Relaxed surfaces of CeTh7O16 (R-3m)

Miller indices refer to the conventional cell with roughly a = 3.9 Å, c = 77.4 Å. A slab's termination, or an adsorbate's site, needn't be the most stable one. Unless it was free, the lattice is the bulk crystal's, which may come from another functional.

A (0001) slab (3 Ce, 48 O and 21 Th atoms), relaxed in r2SCAN with the first 21 atoms held:
72
Lattice="0 6.8417 0 -5.925 3.4208 0 0 0 39.7535" pbc="T T F"
O 0 0 6.653
O -1.975 3.42 6.653
O -3.95 6.842 6.653
Th -1.974 1.141 7.416
Th -3.949 4.561 7.417
Th -5.924 7.982 7.416
O -3.95 2.281 8.237
O 0 2.281 8.237
O -1.975 5.701 8.237
O -1.975 1.14 9.805
O -3.95 4.561 9.805
O 0 4.561 9.805
Th -3.95 2.281 10.618
Th 0 2.281 10.618
Th -1.975 5.701 10.618
O 0 0 11.43
O -1.975 3.421 11.43
O -3.95 6.842 11.43
O -3.95 2.281 13.048
O 0 2.281 13.048
O -1.975 5.701 13.048
Th 0 0 13.861
Th -1.975 3.421 13.861
Th -3.95 6.842 13.861
O -1.975 1.14 14.674
O -3.95 4.561 14.674
O 0 4.561 14.674
O 0 0 16.292
O -1.975 3.421 16.292
O -3.95 6.842 16.292
Th -1.975 1.14 17.104
Th -3.95 4.561 17.104
Th 0 4.561 17.104
O -3.95 2.281 17.917
O 0 2.281 17.917
O -1.975 5.701 17.917
O -1.975 1.14 19.535
O -3.95 4.561 19.535
O 0 4.561 19.535
Th -3.95 2.281 20.347
Th 0 2.281 20.347
Th -1.975 5.701 20.347
O 0 0 21.158
O -1.975 3.421 21.158
O -3.95 6.842 21.158
O -3.95 2.28 22.781
O 0 2.28 22.781
O -1.975 5.701 22.781
Th 0 0 23.594
Th -1.975 3.421 23.594
Th -3.95 6.842 23.594
O -1.975 1.14 24.402
O -3.95 4.561 24.402
O 0 4.561 24.402
O 0 0 25.987
O -1.975 3.421 25.987
O -3.95 6.842 25.987
Ce -1.975 1.14 26.741
Ce -3.95 4.561 26.741
Ce 0 4.561 26.741
O -3.95 2.28 27.517
O 0 2.28 27.517
O -1.975 5.701 27.517
O -3.95 4.56 29.029
O 0 4.56 29.03
O -1.975 7.981 29.029
Th 0 2.28 29.853
Th -1.975 5.701 29.854
Th -3.95 9.121 29.852
O 0 0 30.613
O -1.975 3.42 30.613
O -3.949 6.841 30.613

A (0001) slab with H2O added as an adsorbate (3 Ce, 2 H, 49 O and 21 Th atoms), relaxed in r2SCAN with the first 24 atoms held:
75
Lattice="0 6.8417 0 -5.925 3.4208 0 0 0 39.7535" pbc="T T F"
O 0 0 6.653
O -1.974 3.42 6.653
O -3.949 6.841 6.653
Th -3.949 2.28 7.415
Th 0.001 2.28 7.414
Th -1.974 5.701 7.413
O -1.975 1.14 8.23
O -3.95 4.56 8.23
O 0 4.561 8.23
O -3.95 2.281 9.761
O 0 2.281 9.761
O -1.975 5.701 9.761
Ce -1.975 1.14 10.515
Ce -3.95 4.561 10.515
Ce 0 4.561 10.515
O 0 0 11.269
O -1.975 3.421 11.269
O -3.95 6.842 11.269
O -1.975 1.14 12.851
O -3.95 4.561 12.851
O 0 4.561 12.851
Th 0 0 13.66
Th -1.975 3.421 13.66
Th -3.95 6.842 13.66
O -3.95 2.281 14.473
O 0 2.281 14.473
O -1.975 5.701 14.473
O 0 0.001 16.096
O -1.975 3.421 16.096
O -3.95 6.842 16.096
Th -3.95 2.281 16.907
Th 0 2.281 16.907
Th -1.975 5.702 16.907
O -1.975 1.141 17.72
O -3.949 4.562 17.72
O 0 4.561 17.719
O -3.951 2.282 19.338
O 0 2.281 19.338
O -1.973 5.702 19.338
Th -1.976 1.142 20.15
Th -3.949 4.563 20.15
Th 0 4.561 20.151
O 0 0.003 20.966
O -1.976 3.421 20.962
O -3.949 6.842 20.962
O -1.978 1.142 22.584
O -3.946 4.563 22.584
O 0.001 4.561 22.577
Th 0 0.002 23.389
Th -1.976 3.422 23.396
Th -3.948 6.843 23.396
O 0.001 2.284 24.201
O -1.96 5.702 24.208
O -3.964 9.123 24.209
O 0 0.02 25.846
O -1.987 3.414 25.818
O -3.936 6.834 25.818
Th -5.924 5.72 26.634
Th -1.95 5.696 26.642
Th -3.974 9.116 26.642
O -5.924 7.949 27.403
O -3.903 4.582 27.483
O -2.021 8.003 27.483
O -5.924 5.671 29.023
O -1.852 5.73 29.07
O -4.072 9.151 29.071
Th -3.88 4.598 29.829
Th -2.044 8.02 29.829
Th -5.924 7.867 29.956
O -2.041 3.367 30.546
O -3.882 6.787 30.545
O -0.001 0.371 30.928
H -5.922 10.001 31.692
O -5.913 8.414 32.156
H -5.883 8.016 33.026

A (0001) slab with H2O added as an adsorbate (3 Ce, 2 H, 49 O and 21 Th atoms), relaxed in r2SCAN with the first 24 atoms held:
75
Lattice="0 6.8417 0 -5.925 3.4208 0 0 0 39.7535" pbc="T T F"
O 0 0 6.653
O -1.974 3.42 6.653
O -3.949 6.841 6.653
Th -3.949 2.28 7.415
Th 0.001 2.28 7.414
Th -1.974 5.701 7.413
O -1.975 1.14 8.23
O -3.95 4.56 8.23
O 0 4.561 8.23
O -3.95 2.281 9.761
O 0 2.281 9.761
O -1.975 5.701 9.761
Ce -1.975 1.14 10.515
Ce -3.95 4.561 10.515
Ce 0 4.561 10.515
O 0 0 11.269
O -1.975 3.421 11.269
O -3.95 6.842 11.269
O -1.975 1.14 12.851
O -3.95 4.561 12.851
O 0 4.561 12.851
Th 0 0 13.66
Th -1.975 3.421 13.66
Th -3.95 6.842 13.66
O -3.95 2.28 14.472
O 0 2.28 14.472
O -1.975 5.701 14.472
O 0 0 16.096
O -1.975 3.421 16.096
O -3.95 6.842 16.096
Th -3.95 2.28 16.907
Th 0 2.28 16.907
Th -1.975 5.701 16.907
O -1.975 1.14 17.719
O -3.95 4.561 17.719
O 0 4.561 17.719
O -3.951 2.28 19.337
O 0 2.28 19.337
O -1.975 5.701 19.337
Th -1.976 1.14 20.149
Th -3.95 4.561 20.149
Th 0 4.56 20.15
O 0 0 20.963
O -1.976 3.42 20.961
O -3.95 6.841 20.962
O -3.95 4.561 22.581
O -0.001 4.56 22.578
O -1.976 7.982 22.581
Th -1.977 3.42 23.393
Th -3.949 6.842 23.393
Th 0 6.841 23.391
O 0 2.282 24.201
O -1.971 5.7 24.204
O -3.956 9.12 24.204
O 0 0.006 25.833
O -1.982 3.417 25.824
O -3.945 6.838 25.826
Th 0 2.288 26.634
Th -1.966 5.697 26.641
Th -3.96 9.117 26.643
O -0.004 4.549 27.444
O -1.985 1.146 27.477
O -3.938 4.565 27.477
O -5.92 5.71 29.019
O -1.932 5.706 29.038
O -3.999 9.118 29.035
Th -1.981 1.147 29.842
Th -3.942 4.569 29.841
Th -0.005 4.523 29.881
O -2.005 3.394 30.581
O -3.924 6.825 30.611
O -5.919 3.52 30.699
H -5.788 9.43 32.119
O -5.833 8.505 32.489
H -4.976 8.301 32.874
